Relaxed structures: I4/mcm Ta2B(101) on Pnma SrTa2O6(100)

2 cells of Ta2B(101) on 1 of SrTa2O6(100), with [010] along [001]; the film is strained by +1.0% and −2.8% in the plane and +0.7% along its normal. The learned potential PET-MAD placed the film on the substrate, for up to three pairs of terminations. DFT then relaxed up to 6 Å on each side of the interface, with the rest of the substrate held and the rest of the film rigid, and the same atoms of each slab alone.

The interface (14 B, 48 O, 8 Sr and 44 Ta atoms), relaxed in r2SCAN+rVV10:
114
Lattice="5.6083 0 0 0 7.6219 0 0 0 48" pbc="T T F"
O 3.246 0.171 6.669
O 3.256 3.652 6.672
Sr 4.843 1.908 7.062
O 1.987 5.719 8.116
Ta 2.438 3.85 8.261
Ta 2.435 7.589 8.26
O 0.524 0.361 8.641
O 2.75 1.909 8.626
O 0.526 3.454 8.64
O 3.594 4.256 9.734
O 3.592 7.184 9.734
Ta 5.375 0.009 10.398
Ta 5.375 3.795 10.399
O 0.252 5.718 10.392
O 4.867 1.907 10.569
Sr 2.585 5.718 11.599
O 1.221 0.266 11.697
O 1.223 3.549 11.696
O 4.384 4.075 12.234
O 4.384 7.357 12.234
Sr 3.018 1.905 12.404
O 0.789 5.716 13.398
Ta 0.212 3.841 13.537
Ta 0.212 7.592 13.537
O 5.426 1.905 13.585
O 2.023 0.383 14.309
O 2.023 3.428 14.309
O 4.827 4.194 15.13
O 4.827 7.239 15.13
Ta 3.016 0.03 15.903
Ta 3.016 3.781 15.903
O 2.621 5.716 15.854
O 3.594 1.905 16.041
Sr 0.214 5.716 17.036
O 1.58 0.264 17.205
O 1.58 3.547 17.205
O 4.028 4.075 17.736
O 4.028 7.357 17.736
Sr 5.394 1.905 17.906
O 2.015 5.716 18.9
Ta 2.592 3.841 19.039
Ta 2.592 7.592 19.039
O 2.987 1.905 19.087
O 0.781 0.383 19.812
O 0.781 3.428 19.812
O 3.586 4.194 20.632
O 3.586 7.239 20.632
Ta 5.396 0.03 21.405
Ta 5.396 3.781 21.405
O 0.183 5.716 21.356
O 4.819 1.905 21.544
Sr 2.59 5.716 22.538
O 1.224 0.264 22.707
O 1.224 3.547 22.707
O 4.363 4.076 23.215
O 4.376 7.366 23.226
Sr 3.02 1.913 23.45
O 0.766 5.721 24.443
Ta 0.186 3.839 24.532
Ta 0.225 7.614 24.514
O 5.432 1.912 24.558
O 1.994 0.323 25.393
O 1.928 3.51 25.425
O 4.707 4.18 26.061
O 4.792 7.278 26.081
Ta 3.081 0.037 26.979
O 3.66 1.882 27.003
Ta 3.044 3.634 27.003
O 2.875 5.714 27.322
Sr 0.292 5.736 27.577
O 1.629 0.385 28.236
O 1.486 3.662 28.294
Ta 0.162 0.737 29.624
Ta 2.959 4.531 29.637
Ta 0.174 3.663 30.085
Ta 2.916 7.611 30.085
B 3.91 2.319 30.184
B 1.114 6.152 30.283
Ta 4.796 5.984 31.426
Ta 1.974 2.204 31.513
B 3.924 3.576 31.626
B 1.104 7.414 31.619
Ta 4.88 1.444 32.135
Ta 2.116 5.242 32.109
Ta 2.936 0.013 33.307
Ta 0.143 3.837 33.306
B 1.107 1.612 33.719
B 3.929 5.425 33.703
Ta 2.99 3.099 33.943
Ta 0.178 6.896 33.927
Ta 4.83 1.58 35.195
Ta 2.026 5.391 35.195
B 1.094 3.123 35.504
B 3.899 6.934 35.504
Ta 2.022 0.853 35.808
Ta 4.827 4.663 35.808
Ta 2.996 3.14 37.08
Ta 0.192 6.951 37.08
B 3.914 0.779 37.254
B 1.11 4.59 37.254
Ta 0.129 2.413 37.696
Ta 2.933 6.224 37.696
Ta 2.106 1.015 38.892
Ta 4.91 4.826 38.892
B 3.925 2.68 39.37
B 1.121 6.491 39.37
Ta 4.782 0.259 39.547
Ta 1.978 4.07 39.547
Ta 0.132 2.487 40.828
Ta 2.937 6.298 40.828
B 1.144 0.129 40.866
B 3.948 3.94 40.866
Ta 2.927 1.787 41.329
Ta 0.123 5.598 41.329

The strained slab of I4/mcm Ta2B(101) alone (14 B and 28 Ta atoms), relaxed in r2SCAN+rVV10:
42
Lattice="5.6083 0 0 0 7.6219 0 0 0 25.6" pbc="T T F"
Ta 0.092 0.793 6.985
Ta 2.896 4.604 6.985
Ta 2.87 0.014 7.494
B 3.861 2.422 7.452
Ta 0.066 3.825 7.494
B 1.057 6.233 7.452
Ta 1.915 2.282 8.742
Ta 4.719 6.093 8.742
B 3.852 3.672 8.95
B 1.048 7.483 8.95
Ta 4.828 1.517 9.41
Ta 2.024 5.328 9.41
Ta 2.88 0.098 10.605
Ta 0.076 3.909 10.605
B 1.049 1.671 10.993
B 3.853 5.482 10.993
Ta 2.915 3.171 11.238
Ta 0.111 6.982 11.238
Ta 4.766 1.667 12.495
Ta 1.962 5.478 12.495
B 1.031 3.211 12.804
B 3.835 7.022 12.804
Ta 1.959 0.94 13.108
Ta 4.763 4.751 13.108
Ta 2.933 3.228 14.379
Ta 0.129 7.039 14.379
B 3.851 0.867 14.553
B 1.047 4.678 14.553
Ta 0.065 2.501 14.996
Ta 2.869 6.312 14.996
Ta 2.042 1.103 16.192
Ta 4.846 4.914 16.192
B 3.861 2.768 16.67
B 1.057 6.579 16.67
Ta 4.719 0.347 16.847
Ta 1.915 4.158 16.847
Ta 0.069 2.575 18.127
Ta 2.873 6.386 18.127
B 1.08 0.217 18.165
B 3.885 4.028 18.165
Ta 2.864 1.875 18.629
Ta 0.06 5.686 18.629
